Relaxed crystal structures

Mg7Pd2Ga2 (C2/m), relaxed in r2SCAN:
{"group": "C2/m", "cell": {"a": 9.834, "b": 4.484, "c": 9.351, "beta": 97.02}, "sites": [["Mg", "2a", 0, 0, 0], ["Mg", "4i", 0.7003, 0, 0.1172], ["Mg", "4i", 0.9304, 0, 0.3481], ["Mg", "4i", 0.6454, 0, 0.44], ["Pd", "4i", 0.2014, 0, 0.2947], ["Ga", "4i", 0.4149, 0, 0.1701]]}

Mg6GaGe2 (Immm), relaxed in r2SCAN:
{"group": "Immm", "cell": {"a": 4.481, "b": 6.429, "c": 13.632}, "sites": [["Mg", "4g", 0, 0.2531, 0], ["Mg", "8l", 0, 0.2515, 0.3341], ["Ga", "2b", 0, 0.5, 0.5], ["Ge", "4j", 0.5, 0, 0.3327]]}

Mg6GaGe2 (P-62m), relaxed in r2SCAN:
{"group": "P-62m", "cell": {"a": 7.186, "c": 4.014}, "sites": [["Mg", "3f", 0.2588, 0, 0], ["Mg", "3g", 0.5985, 0, 0.5], ["Ga", "1b", 0, 0, 0.5], ["Ge", "2c", "1/3", "2/3", 0]]}

BaMg5Ga2 (Immm), relaxed in r2SCAN:
{"group": "Immm", "cell": {"a": 4.507, "b": 8.173, "c": 10.874}, "sites": [["Ba", "2a", 0, 0, 0], ["Mg", "2d", 0.5, 0, 0.5], ["Mg", "8l", 0, 0.1827, 0.3423], ["Ga", "4j", 0.5, 0, 0.2488]]}
